Relaxed structures from a DFT study of these cases:
- a single Mo adatom on Co(0001)
- a 2-atom Mo cluster on Co(0001)
- a 3-atom Mo cluster on Co(0001)
- a 4-atom Mo cluster on Co(0001)
- a 5-atom Mo cluster on Co(0001)
- a 6-atom Mo cluster on Co(0001)

They can include metastable forms and reference structures, such as a clean host or a free molecule. Learned potentials proposed many of the starting structures, and made any amorphous part.

A slab (Co64Mo, net moment 108.3 μB), relaxed in RPBE with the first 32 atoms held:
65
Lattice="10.0624 0 0 5.0312 8.7143 0 0 0 25.014" pbc="T T F"
Co 0 0 2.042
Co 2.516 0 2.042
Co 5.031 0 2.042
Co 7.547 0 2.042
Co 1.258 2.179 2.042
Co 3.773 2.179 2.042
Co 6.289 2.179 2.042
Co 8.804 2.179 2.042
Co 2.516 4.357 2.042
Co 5.031 4.357 2.042
Co 7.547 4.357 2.042
Co 10.062 4.357 2.042
Co 3.773 6.536 2.042
Co 6.289 6.536 2.042
Co 8.804 6.536 2.042
Co 11.32 6.536 2.042
Co 2.516 1.452 4.087
Co 5.031 1.452 4.087
Co 7.547 1.452 4.087
Co 10.062 1.452 4.087
Co 3.773 3.631 4.087
Co 6.289 3.631 4.087
Co 8.804 3.631 4.087
Co 11.32 3.631 4.087
Co 5.031 5.81 4.087
Co 7.547 5.81 4.087
Co 10.062 5.81 4.087
Co 12.578 5.81 4.087
Co 6.289 7.988 4.087
Co 8.804 7.988 4.087
Co 11.32 7.988 4.087
Co 13.836 7.988 4.087
Co 5.03 0.012 6.165
Co 7.549 0.001 6.172
Co 10.067 0.011 6.164
Co 1.26 2.18 6.184
Co 3.774 2.18 6.184
Co 6.279 2.177 6.163
Co 8.816 2.177 6.164
Co 2.517 4.357 6.184
Co 5.038 4.361 6.171
Co 7.548 4.356 6.165
Co 10.059 4.361 6.172
Co 6.288 6.538 6.165
Co 8.809 6.538 6.166
Co 11.33 6.529 6.165
Co 13.829 6.529 6.163
Co 7.548 8.709 6.172
Co 2.517 1.448 8.136
Co 3.779 3.634 8.137
Co 6.291 3.635 8.132
Co 8.805 3.636 8.132
Co 11.317 3.634 8.136
Co 5.036 5.809 8.132
Co 7.548 5.81 8.117
Co 10.061 5.809 8.133
Co 6.293 7.986 8.132
Co 8.804 7.987 8.133
Co 5.046 1.445 8.172
Co 10.049 1.445 8.172
Co 7.548 1.544 8.176
Co 12.579 5.826 8.172
Co 11.245 7.945 8.178
Co 13.915 7.943 8.176
Mo 7.553 0.004 9.782

A slab (Co64Mo, net moment 113.5 μB), relaxed in r2SCAN+rVV10 with the first 32 atoms held:
65
Lattice="9.8556 0 0 4.9278 8.5352 0 0 0 24.5" pbc="T T F"
Co 0 0 2
Co 2.464 0 2
Co 4.928 0 2
Co 7.392 0 2
Co 1.232 2.134 2
Co 3.695 2.134 2
Co 6.16 2.134 2
Co 8.623 2.134 2
Co 2.464 4.268 2
Co 4.928 4.268 2
Co 7.392 4.268 2
Co 9.855 4.268 2
Co 3.695 6.402 2
Co 6.16 6.402 2
Co 8.623 6.402 2
Co 11.087 6.402 2
Co 2.464 1.422 4.003
Co 4.928 1.422 4.003
Co 7.392 1.422 4.003
Co 9.855 1.422 4.003
Co 3.695 3.556 4.003
Co 6.16 3.556 4.003
Co 8.623 3.556 4.003
Co 11.087 3.556 4.003
Co 4.928 5.691 4.003
Co 7.392 5.691 4.003
Co 9.855 5.691 4.003
Co 12.32 5.691 4.003
Co 6.16 7.824 4.003
Co 8.623 7.824 4.003
Co 11.087 7.824 4.003
Co 13.552 7.824 4.003
Co 4.926 0.013 6.063
Co 7.392 0 6.097
Co 9.858 0.013 6.063
Co 1.234 2.135 6.083
Co 3.694 2.135 6.083
Co 6.149 2.13 6.063
Co 8.635 2.13 6.063
Co 2.464 4.266 6.083
Co 4.932 4.27 6.067
Co 7.392 4.264 6.062
Co 9.852 4.27 6.067
Co 6.157 6.404 6.062
Co 8.627 6.404 6.062
Co 11.098 6.394 6.063
Co 13.542 6.394 6.063
Co 7.392 8.531 6.067
Co 2.464 1.419 7.998
Co 4.948 1.411 8.038
Co 9.836 1.411 8.038
Co 7.392 1.5 8.033
Co 3.7 3.559 7.998
Co 6.161 3.562 7.992
Co 8.623 3.562 7.992
Co 11.085 3.559 7.998
Co 4.933 5.689 7.992
Co 7.392 5.691 7.976
Co 9.851 5.689 7.992
Co 12.32 5.713 8.038
Co 6.164 7.821 7.992
Co 8.62 7.821 7.992
Co 11.021 7.786 8.033
Co 13.619 7.786 8.033
Mo 7.392 0 9.689

A slab (Co64Mo2, net moment 110.6 μB), relaxed in RPBE with the first 32 atoms held:
66
Lattice="10.0624 0 0 5.0312 8.7143 0 0 0 25.014" pbc="T T F"
Co 0 0 2.042
Co 2.516 0 2.042
Co 5.031 0 2.042
Co 7.547 0 2.042
Co 1.258 2.179 2.042
Co 3.773 2.179 2.042
Co 6.289 2.179 2.042
Co 8.804 2.179 2.042
Co 2.516 4.357 2.042
Co 5.031 4.357 2.042
Co 7.547 4.357 2.042
Co 10.062 4.357 2.042
Co 3.773 6.536 2.042
Co 6.289 6.536 2.042
Co 8.804 6.536 2.042
Co 11.32 6.536 2.042
Co 2.516 1.452 4.087
Co 5.031 1.452 4.087
Co 7.547 1.452 4.087
Co 10.062 1.452 4.087
Co 3.773 3.631 4.087
Co 6.289 3.631 4.087
Co 8.804 3.631 4.087
Co 11.32 3.631 4.087
Co 5.031 5.81 4.087
Co 7.547 5.81 4.087
Co 10.062 5.81 4.087
Co 12.578 5.81 4.087
Co 6.289 7.988 4.087
Co 8.804 7.988 4.087
Co 11.32 7.988 4.087
Co 13.836 7.988 4.087
Co 2.529 0.015 6.144
Co 6.272 2.196 6.134
Co 5.041 0.003 6.172
Co 1.265 2.183 6.161
Co 3.769 2.187 6.178
Co 8.82 2.178 6.177
Co 7.555 4.349 6.179
Co 5.028 4.369 6.187
Co 10.06 4.356 6.179
Co 12.575 4.366 6.176
Co 3.782 6.546 6.186
Co 6.284 6.519 6.152
Co 8.805 6.537 6.17
Co 11.321 6.54 6.176
Co 5.032 8.712 6.185
Co 12.586 8.713 6.157
Co 2.517 1.438 8.15
Co 5.023 1.456 8.129
Co 7.472 1.478 8.089
Co 3.771 3.64 8.137
Co 6.287 3.64 8.139
Co 11.316 3.635 8.138
Co 7.558 5.792 8.134
Co 10.063 5.803 8.131
Co 12.582 5.815 8.143
Co 6.362 7.947 8.085
Co 8.816 7.988 8.127
Co 11.317 7.994 8.147
Co 10.123 1.489 8.212
Co 8.8 3.611 8.187
Co 5.043 5.838 8.182
Co 13.793 7.968 8.232
Mo 8.681 1.162 10.19
Mo 5.187 8.444 10.177

A slab (Co64Mo2, net moment 110.6 μB), relaxed in RPBE with the first 32 atoms held:
66
Lattice="10.0624 0 0 5.0312 8.7143 0 0 0 25.014" pbc="T T F"
Co 0 0 2.042
Co 2.516 0 2.042
Co 5.031 0 2.042
Co 7.547 0 2.042
Co 1.258 2.179 2.042
Co 3.773 2.179 2.042
Co 6.289 2.179 2.042
Co 8.804 2.179 2.042
Co 2.516 4.357 2.042
Co 5.031 4.357 2.042
Co 7.547 4.357 2.042
Co 10.062 4.357 2.042
Co 3.773 6.536 2.042
Co 6.289 6.536 2.042
Co 8.804 6.536 2.042
Co 11.32 6.536 2.042
Co 2.516 1.452 4.087
Co 5.031 1.452 4.087
Co 7.547 1.452 4.087
Co 10.062 1.452 4.087
Co 3.773 3.631 4.087
Co 6.289 3.631 4.087
Co 8.804 3.631 4.087
Co 11.32 3.631 4.087
Co 5.031 5.81 4.087
Co 7.547 5.81 4.087
Co 10.062 5.81 4.087
Co 12.578 5.81 4.087
Co 6.289 7.988 4.087
Co 8.804 7.988 4.087
Co 11.32 7.988 4.087
Co 13.836 7.988 4.087
Co 8.788 6.54 6.145
Co 5.028 8.691 6.134
Co 2.512 0.008 6.172
Co 7.553 0.011 6.178
Co 3.773 2.178 6.176
Co 6.295 2.179 6.178
Co 8.802 2.192 6.175
Co 11.322 2.186 6.159
Co 5.029 4.351 6.176
Co 7.543 4.362 6.16
Co 10.068 4.359 6.185
Co 12.567 4.359 6.187
Co 3.768 6.526 6.188
Co 6.288 6.527 6.178
Co 11.341 6.54 6.151
Co 10.066 8.713 6.169
Co 2.516 1.449 8.146
Co 10.083 1.374 8.088
Co 5.042 1.455 8.131
Co 3.769 3.631 8.142
Co 6.29 3.626 8.138
Co 5.028 5.805 8.138
Co 10.067 5.894 8.084
Co 6.293 7.979 8.128
Co 8.803 7.999 8.126
Co 11.334 8.008 8.133
Co 13.834 7.984 8.139
Co 7.57 1.46 8.187
Co 11.359 3.606 8.238
Co 8.743 3.664 8.209
Co 7.563 5.818 8.151
Co 12.552 5.806 8.181
Mo 9.735 2.57 10.187
Mo 10.184 4.624 10.174

A slab (Co64Mo2, net moment 116.6 μB), relaxed in r2SCAN+rVV10 with the first 32 atoms held:
66
Lattice="9.8556 0 0 4.9278 8.5352 0 0 0 24.5" pbc="T T F"
Co 0 0 2
Co 2.464 0 2
Co 4.928 0 2
Co 7.392 0 2
Co 1.232 2.134 2
Co 3.695 2.134 2
Co 6.16 2.134 2
Co 8.623 2.134 2
Co 2.464 4.268 2
Co 4.928 4.268 2
Co 7.392 4.268 2
Co 9.855 4.268 2
Co 3.695 6.402 2
Co 6.16 6.402 2
Co 8.623 6.402 2
Co 11.087 6.402 2
Co 2.464 1.422 4.003
Co 4.928 1.422 4.003
Co 7.392 1.422 4.003
Co 9.855 1.422 4.003
Co 3.695 3.556 4.003
Co 6.16 3.556 4.003
Co 8.623 3.556 4.003
Co 11.087 3.556 4.003
Co 4.928 5.691 4.003
Co 7.392 5.691 4.003
Co 9.855 5.691 4.003
Co 12.32 5.691 4.003
Co 6.16 7.824 4.003
Co 8.623 7.824 4.003
Co 11.087 7.824 4.003
Co 13.552 7.824 4.003
Co 8.605 6.408 6.043
Co 4.921 8.51 6.041
Co 2.456 0.003 6.076
Co 7.395 0.008 6.081
Co 1.23 2.13 6.051
Co 3.692 2.128 6.078
Co 6.163 2.126 6.078
Co 8.616 2.15 6.082
Co 4.928 4.256 6.073
Co 7.398 4.266 6.079
Co 9.853 4.262 6.085
Co 12.319 4.27 6.077
Co 3.689 6.391 6.091
Co 6.152 6.388 6.076
Co 11.104 6.401 6.057
Co 9.857 8.528 6.067
Co 9.86 1.361 7.95
Co 2.46 1.411 8.022
Co 4.931 1.425 7.989
Co 7.41 1.431 8.043
Co 11.143 3.528 8.022
Co 3.704 3.553 8.011
Co 6.166 3.552 7.999
Co 4.917 5.68 8
Co 7.401 5.701 8.009
Co 9.83 5.758 7.951
Co 6.155 7.813 7.994
Co 8.618 7.84 7.992
Co 11.095 7.832 8.001
Co 13.54 7.81 8.003
Co 8.602 3.588 8.119
Co 12.286 5.682 8.066
Mo 9.757 2.616 10.045
Mo 10.304 4.623 10.033

A slab (Co64Mo3, net moment 109.5 μB), relaxed in RPBE with the first 32 atoms held:
67
Lattice="10.0624 0 0 5.0312 8.7143 0 0 0 25.014" pbc="T T F"
Co 0 0 2.042
Co 2.516 0 2.042
Co 5.031 0 2.042
Co 7.547 0 2.042
Co 1.258 2.179 2.042
Co 3.773 2.179 2.042
Co 6.289 2.179 2.042
Co 8.804 2.179 2.042
Co 2.516 4.357 2.042
Co 5.031 4.357 2.042
Co 7.547 4.357 2.042
Co 10.062 4.357 2.042
Co 3.773 6.536 2.042
Co 6.289 6.536 2.042
Co 8.804 6.536 2.042
Co 11.32 6.536 2.042
Co 2.516 1.452 4.087
Co 5.031 1.452 4.087
Co 7.547 1.452 4.087
Co 10.062 1.452 4.087
Co 3.773 3.631 4.087
Co 6.289 3.631 4.087
Co 8.804 3.631 4.087
Co 11.32 3.631 4.087
Co 5.031 5.81 4.087
Co 7.547 5.81 4.087
Co 10.062 5.81 4.087
Co 12.578 5.81 4.087
Co 6.289 7.988 4.087
Co 8.804 7.988 4.087
Co 11.32 7.988 4.087
Co 13.836 7.988 4.087
Co 1.263 2.176 6.15
Co 8.801 2.177 6.149
Co 10.063 4.363 6.15
Co 5.032 0.001 6.174
Co 3.776 2.19 6.162
Co 6.288 2.19 6.162
Co 2.526 4.363 6.166
Co 5.032 4.357 6.193
Co 7.538 4.363 6.166
Co 3.774 6.536 6.194
Co 6.29 6.536 6.193
Co 8.795 6.532 6.162
Co 11.331 6.532 6.162
Co 5.032 8.704 6.166
Co 7.539 8.708 6.162
Co 12.587 8.708 6.162
Co 2.558 1.429 8.133
Co 7.505 1.428 8.132
Co 5.032 1.452 8.136
Co 5.032 5.809 8.145
Co 10.063 5.858 8.133
Co 8.806 7.989 8.136
Co 11.32 7.989 8.136
Co 10.062 1.434 8.179
Co 3.764 3.616 8.157
Co 6.298 3.617 8.156
Co 8.788 3.64 8.179
Co 11.336 3.64 8.178
Co 7.564 5.809 8.156
Co 12.56 5.809 8.158
Co 6.297 8.003 8.156
Co 13.828 8.004 8.157
Mo 8.857 2.208 10.194
Mo 11.266 2.211 10.196
Mo 10.064 4.293 10.195

A slab (Co64Mo3, net moment 115.4 μB), relaxed in r2SCAN+rVV10 with the first 32 atoms held:
67
Lattice="9.8556 0 0 4.9278 8.5352 0 0 0 24.5" pbc="T T F"
Co 0 0 2
Co 2.464 0 2
Co 4.928 0 2
Co 7.392 0 2
Co 1.232 2.134 2
Co 3.695 2.134 2
Co 6.16 2.134 2
Co 8.623 2.134 2
Co 2.464 4.268 2
Co 4.928 4.268 2
Co 7.392 4.268 2
Co 9.855 4.268 2
Co 3.695 6.402 2
Co 6.16 6.402 2
Co 8.623 6.402 2
Co 11.087 6.402 2
Co 2.464 1.422 4.003
Co 4.928 1.422 4.003
Co 7.392 1.422 4.003
Co 9.855 1.422 4.003
Co 3.695 3.556 4.003
Co 6.16 3.556 4.003
Co 8.623 3.556 4.003
Co 11.087 3.556 4.003
Co 4.928 5.691 4.003
Co 7.392 5.691 4.003
Co 9.855 5.691 4.003
Co 12.32 5.691 4.003
Co 6.16 7.824 4.003
Co 8.623 7.824 4.003
Co 11.087 7.824 4.003
Co 13.552 7.824 4.003
Co 1.24 2.13 6.043
Co 8.617 2.13 6.043
Co 9.856 4.277 6.042
Co 4.928 0 6.073
Co 3.699 2.145 6.059
Co 6.158 2.145 6.058
Co 2.474 4.273 6.064
Co 4.928 4.27 6.093
Co 7.383 4.273 6.064
Co 3.698 6.4 6.094
Co 6.158 6.4 6.093
Co 8.613 6.398 6.059
Co 11.099 6.398 6.058
Co 4.928 8.524 6.064
Co 7.384 8.528 6.059
Co 12.329 8.528 6.058
Co 2.503 1.4 7.992
Co 4.93 1.421 8
Co 7.353 1.4 7.992
Co 9.856 1.425 8.013
Co 3.687 3.54 8.025
Co 6.169 3.54 8.025
Co 8.626 3.556 8.012
Co 11.085 3.555 8.011
Co 4.928 5.691 8.012
Co 7.411 5.69 8.025
Co 9.856 5.735 7.991
Co 12.301 5.69 8.026
Co 6.17 7.841 8.025
Co 8.626 7.826 8.002
Co 11.086 7.826 8
Co 13.542 7.84 8.025
Mo 8.666 2.16 10.047
Mo 11.043 2.161 10.049
Mo 9.856 4.219 10.049

A slab (Co64Mo4, net moment 110.4 μB), relaxed in RPBE with the first 32 atoms held:
68
Lattice="10.0624 0 0 5.0312 8.7143 0 0 0 25.014" pbc="T T F"
Co 0 0 2.042
Co 2.516 0 2.042
Co 5.031 0 2.042
Co 7.547 0 2.042
Co 1.258 2.179 2.042
Co 3.773 2.179 2.042
Co 6.289 2.179 2.042
Co 8.804 2.179 2.042
Co 2.516 4.357 2.042
Co 5.031 4.357 2.042
Co 7.547 4.357 2.042
Co 10.062 4.357 2.042
Co 3.773 6.536 2.042
Co 6.289 6.536 2.042
Co 8.804 6.536 2.042
Co 11.32 6.536 2.042
Co 2.516 1.452 4.087
Co 5.031 1.452 4.087
Co 7.547 1.452 4.087
Co 10.062 1.452 4.087
Co 3.773 3.631 4.087
Co 6.289 3.631 4.087
Co 8.804 3.631 4.087
Co 11.32 3.631 4.087
Co 5.031 5.81 4.087
Co 7.547 5.81 4.087
Co 10.062 5.81 4.087
Co 12.578 5.81 4.087
Co 6.289 7.988 4.087
Co 8.804 7.988 4.087
Co 11.32 7.988 4.087
Co 13.836 7.988 4.087
Co 1.258 2.18 6.137
Co 3.772 6.535 6.136
Co 7.547 0.003 6.182
Co 3.78 2.171 6.157
Co 6.291 2.178 6.187
Co 8.803 2.178 6.183
Co 5.042 4.356 6.155
Co 7.562 4.358 6.154
Co 10.072 4.357 6.186
Co 12.572 4.361 6.187
Co 6.311 6.532 6.152
Co 8.821 6.527 6.196
Co 11.325 6.529 6.185
Co 5.038 8.711 6.176
Co 7.561 8.698 6.153
Co 10.069 8.702 6.155
Co 2.47 1.413 8.112
Co 10.049 1.445 8.141
Co 8.805 3.626 8.147
Co 7.552 5.811 8.148
Co 5.043 5.869 8.109
Co 6.295 7.984 8.144
Co 8.806 7.984 8.149
Co 11.325 7.991 8.147
Co 13.835 8.005 8.14
Co 5.011 1.399 8.163
Co 7.54 1.456 8.185
Co 3.778 3.63 8.155
Co 11.302 3.569 8.191
Co 6.325 3.677 8.162
Co 10.09 5.794 8.178
Co 12.622 5.858 8.189
Mo 3.281 2.293 10.26
Mo 5.66 2.545 10.254
Mo 12.369 4.481 10.259
Mo 4.69 4.731 10.259

A slab (Co64Mo4, net moment 110.4 μB), relaxed in RPBE with the first 32 atoms held:
68
Lattice="10.0624 0 0 5.0312 8.7143 0 0 0 25.014" pbc="T T F"
Co 0 0 2.042
Co 2.516 0 2.042
Co 5.031 0 2.042
Co 7.547 0 2.042
Co 1.258 2.179 2.042
Co 3.773 2.179 2.042
Co 6.289 2.179 2.042
Co 8.804 2.179 2.042
Co 2.516 4.357 2.042
Co 5.031 4.357 2.042
Co 7.547 4.357 2.042
Co 10.062 4.357 2.042
Co 3.773 6.536 2.042
Co 6.289 6.536 2.042
Co 8.804 6.536 2.042
Co 11.32 6.536 2.042
Co 2.516 1.452 4.087
Co 5.031 1.452 4.087
Co 7.547 1.452 4.087
Co 10.062 1.452 4.087
Co 3.773 3.631 4.087
Co 6.289 3.631 4.087
Co 8.804 3.631 4.087
Co 11.32 3.631 4.087
Co 5.031 5.81 4.087
Co 7.547 5.81 4.087
Co 10.062 5.81 4.087
Co 12.578 5.81 4.087
Co 6.289 7.988 4.087
Co 8.804 7.988 4.087
Co 11.32 7.988 4.087
Co 13.836 7.988 4.087
Co 2.515 0 6.136
Co 6.303 2.161 6.15
Co 5.032 4.358 6.138
Co 10.085 8.711 6.149
Co 3.78 2.175 6.176
Co 8.811 2.167 6.155
Co 11.32 2.182 6.182
Co 7.553 4.351 6.157
Co 10.063 4.357 6.188
Co 12.575 4.356 6.183
Co 3.782 6.535 6.185
Co 6.283 6.539 6.186
Co 8.814 6.534 6.156
Co 11.334 6.536 6.154
Co 5.035 8.708 6.184
Co 12.595 8.705 6.194
Co 5.034 1.448 8.143
Co 7.546 1.447 8.147
Co 2.513 1.471 8.14
Co 10.063 1.456 8.146
Co 3.759 3.624 8.141
Co 6.243 3.585 8.109
Co 12.576 5.806 8.147
Co 8.819 8.05 8.107
Co 11.327 7.991 8.147
Co 8.778 3.578 8.167
Co 11.309 3.637 8.185
Co 5.008 5.748 8.191
Co 7.545 5.812 8.16
Co 10.095 5.86 8.165
Co 6.332 8.04 8.186
Co 13.866 7.971 8.179
Mo 7.008 4.499 10.259
Mo 9.389 4.753 10.256
Mo 6.038 6.689 10.259
Mo 8.426 6.938 10.258

A slab (Co64Mo4, net moment 108.4 μB), relaxed in RPBE with the first 32 atoms held:
68
Lattice="10.0624 0 0 5.0312 8.7143 0 0 0 25.014" pbc="T T F"
Co 0 0 2.042
Co 2.516 0 2.042
Co 5.031 0 2.042
Co 7.547 0 2.042
Co 1.258 2.179 2.042
Co 3.773 2.179 2.042
Co 6.289 2.179 2.042
Co 8.804 2.179 2.042
Co 2.516 4.357 2.042
Co 5.031 4.357 2.042
Co 7.547 4.357 2.042
Co 10.062 4.357 2.042
Co 3.773 6.536 2.042
Co 6.289 6.536 2.042
Co 8.804 6.536 2.042
Co 11.32 6.536 2.042
Co 2.516 1.452 4.087
Co 5.031 1.452 4.087
Co 7.547 1.452 4.087
Co 10.062 1.452 4.087
Co 3.773 3.631 4.087
Co 6.289 3.631 4.087
Co 8.804 3.631 4.087
Co 11.32 3.631 4.087
Co 5.031 5.81 4.087
Co 7.547 5.81 4.087
Co 10.062 5.81 4.087
Co 12.578 5.81 4.087
Co 6.289 7.988 4.087
Co 8.804 7.988 4.087
Co 11.32 7.988 4.087
Co 13.836 7.988 4.087
Co 5.013 0 6.143
Co 7.568 0 6.143
Co 3.764 2.163 6.143
Co 8.817 2.163 6.143
Co 5.042 4.376 6.143
Co 7.539 4.376 6.143
Co 0.004 -0.001 6.187
Co 2.514 -0.001 6.187
Co 1.259 2.177 6.174
Co 6.29 2.18 6.176
Co 10.074 4.364 6.165
Co 12.568 4.364 6.165
Co 3.776 6.537 6.174
Co 6.29 6.54 6.187
Co 8.804 6.538 6.174
Co 11.321 6.524 6.165
Co 5.035 1.454 8.148
Co 7.545 1.454 8.149
Co 3.85 3.588 8.059
Co 6.29 3.628 8.149
Co 8.729 3.587 8.058
Co 6.29 7.989 8.135
Co 11.321 8.076 8.06
Co 2.529 1.462 8.162
Co 10.051 1.462 8.162
Co 5.03 5.795 8.162
Co 7.549 5.795 8.162
Co 8.82 7.995 8.162
Co 13.823 7.995 8.162
Co 11.321 3.575 8.277
Co 10.015 5.838 8.277
Co 12.627 5.838 8.277
Mo 2.678 4.264 10.071
Mo 9.901 4.262 10.07
Mo 11.319 6.722 10.071
Mo 11.32 5.081 11.799

A slab (Co64Mo4, net moment 104.2 μB), relaxed in RPBE with the first 32 atoms held:
68
Lattice="10.0624 0 0 5.0312 8.7143 0 0 0 25.014" pbc="T T F"
Co 0 0 2.042
Co 2.516 0 2.042
Co 5.031 0 2.042
Co 7.547 0 2.042
Co 1.258 2.179 2.042
Co 3.773 2.179 2.042
Co 6.289 2.179 2.042
Co 8.804 2.179 2.042
Co 2.516 4.357 2.042
Co 5.031 4.357 2.042
Co 7.547 4.357 2.042
Co 10.062 4.357 2.042
Co 3.773 6.536 2.042
Co 6.289 6.536 2.042
Co 8.804 6.536 2.042
Co 11.32 6.536 2.042
Co 2.516 1.452 4.087
Co 5.031 1.452 4.087
Co 7.547 1.452 4.087
Co 10.062 1.452 4.087
Co 3.773 3.631 4.087
Co 6.289 3.631 4.087
Co 8.804 3.631 4.087
Co 11.32 3.631 4.087
Co 5.031 5.81 4.087
Co 7.547 5.81 4.087
Co 10.062 5.81 4.087
Co 12.578 5.81 4.087
Co 6.289 7.988 4.087
Co 8.804 7.988 4.087
Co 11.32 7.988 4.087
Co 13.836 7.988 4.087
Co 4.999 0.012 6.139
Co 7.56 0.011 6.141
Co 5.033 4.351 6.13
Co 11.315 6.518 6.125
Co 0.022 0.005 6.162
Co 2.504 0.006 6.194
Co 3.766 2.167 6.16
Co 6.292 2.161 6.193
Co 8.806 2.178 6.181
Co 11.323 2.192 6.189
Co 2.515 4.335 6.167
Co 10.072 4.349 6.161
Co 7.551 4.359 6.175
Co 6.289 6.542 6.179
Co 8.805 6.55 6.16
Co 3.787 6.556 6.162
Co 10.079 1.475 8.145
Co 3.813 3.608 8.127
Co 6.297 3.624 8.14
Co 8.805 3.631 8.148
Co 12.616 5.788 8.102
Co 2.516 1.466 8.161
Co 5.009 1.48 8.157
Co 7.571 1.493 8.199
Co 5.059 5.75 8.177
Co 7.547 5.808 8.16
Co 9.991 5.754 8.167
Co 6.282 7.975 8.178
Co 8.753 7.982 8.154
Mo 11.312 7.982 8.208
Co 13.892 8.061 8.155
Co 11.309 3.649 8.253
Mo 3.959 6.595 10.145
Mo 11.203 6.07 10.231
Mo 2.859 4.501 10.269
Co 12.359 8.345 10.265

A slab (Co64Mo4, net moment 116.4 μB), relaxed in r2SCAN+rVV10 with the first 32 atoms held:
68
Lattice="9.8556 0 0 4.9278 8.5352 0 0 0 24.5" pbc="T T F"
Co 0 0 2
Co 2.464 0 2
Co 4.928 0 2
Co 7.392 0 2
Co 1.232 2.134 2
Co 3.695 2.134 2
Co 6.16 2.134 2
Co 8.623 2.134 2
Co 2.464 4.268 2
Co 4.928 4.268 2
Co 7.392 4.268 2
Co 9.855 4.268 2
Co 3.695 6.402 2
Co 6.16 6.402 2
Co 8.623 6.402 2
Co 11.087 6.402 2
Co 2.464 1.422 4.003
Co 4.928 1.422 4.003
Co 7.392 1.422 4.003
Co 9.855 1.422 4.003
Co 3.695 3.556 4.003
Co 6.16 3.556 4.003
Co 8.623 3.556 4.003
Co 11.087 3.556 4.003
Co 4.928 5.691 4.003
Co 7.392 5.691 4.003
Co 9.855 5.691 4.003
Co 12.32 5.691 4.003
Co 6.16 7.824 4.003
Co 8.623 7.824 4.003
Co 11.087 7.824 4.003
Co 13.552 7.824 4.003
Co 11.083 2.129 6.037
Co 6.193 6.4 6.044
Co 13.553 6.408 6.037
Co 7.41 8.507 6.044
Co 7.391 0.003 6.085
Co 3.705 2.134 6.056
Co 6.16 2.134 6.09
Co 8.62 2.133 6.085
Co 4.933 4.26 6.056
Co 7.404 4.267 6.061
Co 9.864 4.264 6.083
Co 12.308 4.274 6.093
Co 8.647 6.388 6.098
Co 11.095 6.396 6.084
Co 4.938 8.53 6.076
Co 9.862 8.525 6.06
Co 2.42 1.37 7.942
Co 4.952 5.754 7.942
Co 4.89 1.379 8.036
Co 7.374 1.433 8.048
Co 9.831 1.409 8.008
Co 11.072 3.481 8.049
Co 3.689 3.56 8.029
Co 6.178 3.611 8.037
Co 8.623 3.557 8.012
Co 7.406 5.693 8.013
Co 9.894 5.668 8.049
Co 12.377 5.742 8.05
Co 6.165 7.821 8.011
Co 8.628 7.81 8.013
Co 11.087 7.824 8.012
Co 13.551 7.852 8.008
Mo 3.017 2.312 10.086
Mo 5.383 2.582 10.111
Mo 11.916 4.499 10.113
Mo 4.434 4.766 10.086

A slab (Co64Mo4, net moment 115.4 μB), relaxed in r2SCAN+rVV10 with the first 32 atoms held:
68
Lattice="9.8556 0 0 4.9278 8.5352 0 0 0 24.5" pbc="T T F"
Co 0 0 2
Co 2.464 0 2
Co 4.928 0 2
Co 7.392 0 2
Co 1.232 2.134 2
Co 3.695 2.134 2
Co 6.16 2.134 2
Co 8.623 2.134 2
Co 2.464 4.268 2
Co 4.928 4.268 2
Co 7.392 4.268 2
Co 9.855 4.268 2
Co 3.695 6.402 2
Co 6.16 6.402 2
Co 8.623 6.402 2
Co 11.087 6.402 2
Co 2.464 1.422 4.003
Co 4.928 1.422 4.003
Co 7.392 1.422 4.003
Co 9.855 1.422 4.003
Co 3.695 3.556 4.003
Co 6.16 3.556 4.003
Co 8.623 3.556 4.003
Co 11.087 3.556 4.003
Co 4.928 5.691 4.003
Co 7.392 5.691 4.003
Co 9.855 5.691 4.003
Co 12.32 5.691 4.003
Co 6.16 7.824 4.003
Co 8.623 7.824 4.003
Co 11.087 7.824 4.003
Co 13.552 7.824 4.003
Co 4.908 0 6.042
Co 7.413 0 6.042
Co 3.686 2.117 6.042
Co 8.635 2.117 6.042
Co 4.938 4.286 6.042
Co 7.382 4.286 6.042
Co 1.232 2.135 6.071
Co 6.16 2.134 6.092
Co 9.866 4.274 6.064
Co 12.31 4.274 6.065
Co 3.696 6.402 6.071
Co 6.16 6.406 6.09
Co 8.624 6.402 6.071
Co 11.088 6.391 6.065
Co 4.932 8.534 6.09
Co 7.389 8.534 6.09
Co 3.767 3.516 7.908
Co 8.553 3.516 7.908
Co 11.088 7.906 7.908
Co 2.472 1.438 8.031
Co 4.93 1.424 8.03
Co 7.39 1.424 8.03
Co 9.849 1.438 8.031
Co 6.16 3.555 8.03
Co 4.919 5.677 8.031
Co 7.401 5.677 8.031
Co 6.16 7.824 8.003
Co 8.64 7.824 8.031
Co 13.536 7.824 8.031
Co 11.088 3.523 8.126
Co 9.827 5.707 8.126
Co 12.349 5.707 8.126
Mo 2.648 4.162 9.943
Mo 9.672 4.162 9.943
Mo 11.088 6.614 9.943
Mo 11.088 4.979 11.61
